Relaxed crystal structures

Eu2PtN2 (I4/mmm), relaxed in r2SCAN:
{"group": "I4/mmm", "cell": {"a": 3.609, "c": 12.577}, "sites": [["Eu", "4e", 0, 0, 0.3491], ["Pt", "2a", 0, 0, 0], ["N", "4e", 0, 0, 0.1607]]}

Ba2PtN2 (I4/mmm), relaxed in r2SCAN:
{"group": "I4/mmm", "cell": {"a": 4.135, "c": 13.156}, "sites": [["Ba", "4e", 0, 0, 0.3541], ["Pt", "2a", 0, 0, 0], ["N", "4e", 0, 0, 0.1452]]}

Cs2Pt2B (I4/mmm), relaxed in r2SCAN:
{"group": "I4/mmm", "cell": {"a": 4.966, "c": 15.477}, "sites": [["Cs", "4e", 0, 0, 0.3763], ["B", "2a", 0, 0, 0], ["Pt", "4e", 0, 0, 0.1198]]}

PtAc2N2 (I4/mmm), relaxed in r2SCAN:
{"group": "I4/mmm", "cell": {"a": 3.888, "c": 13.005}, "sites": [["Ac", "4e", 0, 0, 0.3532], ["Pt", "2a", 0, 0, 0], ["N", "4e", 0, 0, 0.1634]]}

La2PtN2 (I4/mmm), relaxed in r2SCAN:
{"group": "I4/mmm", "cell": {"a": 3.741, "c": 12.767}, "sites": [["La", "4e", 0, 0, 0.3504], ["Pt", "2a", 0, 0, 0], ["N", "4e", 0, 0, 0.1646]]}

La2PtN2 (I4/mmm), relaxed in HSE06:
{"group": "I4/mmm", "cell": {"a": 3.727, "c": 12.761}, "sites": [["La", "4e", 0, 0, 0.3496], ["Pt", "2a", 0, 0, 0], ["N", "4e", 0, 0, 0.1643]]}

Ba2Pt2Zn (I4/mmm), relaxed in r2SCAN:
{"group": "I4/mmm", "cell": {"a": 4.441, "c": 16.163}, "sites": [["Ba", "4e", 0, 0, 0.3537], ["Zn", "2a", 0, 0, 0], ["Pt", "4e", 0, 0, 0.1496]]}

Cs2PtAu2 (I4/mmm), relaxed in r2SCAN:
{"group": "I4/mmm", "cell": {"a": 4.892, "c": 15.636}, "sites": [["Cs", "4e", 0, 0, 0.3843], ["Pt", "2a", 0, 0, 0], ["Au", "4e", 0, 0, 0.1626]]}
